Relaxed structures: P63/mmc MoS2(0001) on Fm-3m Be2C(111)

1 cell of MoS2(0001) on 1 of Be2C(111), with [1-210] along [10-1]; the film is strained by −3.7% and −3.7% in the plane and +2.3% along its normal. The learned potential PET-MAD placed the film on the substrate, for up to three pairs of terminations. DFT then relaxed up to 6 Å on each side of the interface, with the rest of the substrate held and the rest of the film rigid, and the same atoms of each slab alone.

The interface (16 Be, 8 C, 4 Mo and 8 S atoms), relaxed in r2SCAN+rVV10:
36
Lattice="3.0583 0 0 -1.5291 2.6486 0 0 0 56" pbc="T T F"
Be 1.53 0.885 6.635
C 0.001 1.766 7.107
Be 0.001 0.001 7.729
Be 0.001 1.767 8.984
C 0 0.001 9.62
Be 1.53 0.883 10.229
Be 0 0 11.471
C 1.529 0.883 12.095
Be 0 1.766 12.72
Be 1.529 0.883 13.968
C 0 1.766 14.592
Be 0 0 15.217
Be 0 1.766 16.465
C 0 0 17.09
Be 1.529 0.883 17.714
Be 0 0 18.962
C 1.529 0.883 19.587
Be 0 1.766 20.211
Be 1.526 0.883 21.465
C 0 1.764 22.073
Be -1.526 2.645 22.709
Be -0.001 1.763 23.998
C 1.529 2.645 24.576
Be 1.533 0.877 25.161
S 1.531 0.873 27.411
Mo 0.002 1.756 29.002
S 1.531 0.873 30.604
S 1.53 2.645 33.782
Mo 0.001 1.762 35.373
S 1.53 2.645 36.965
S 0.001 1.762 40.127
Mo 1.53 2.645 41.718
S 0.001 1.762 43.31
S 1.524 2.635 46.345
Mo -0.004 1.751 47.938
S 1.525 2.636 49.532

The strained slab of P63/mmc MoS2(0001) alone (4 Mo and 8 S atoms), relaxed in r2SCAN+rVV10:
12
Lattice="3.0583 0 0 -1.5291 2.6486 0 0 0 35.84" pbc="T T F"
S 1.521 0.882 6.854
Mo -0.008 1.766 8.448
S 1.521 0.883 10.041
S 3.055 0.001 13.161
Mo -0.003 1.766 14.753
S 3.055 0.001 16.345
S -0.003 1.766 19.506
Mo 3.055 0.001 21.098
S -0.003 1.766 22.69
S 1.52 2.639 25.725
Mo -0.008 1.755 27.318
S 1.52 2.64 28.912
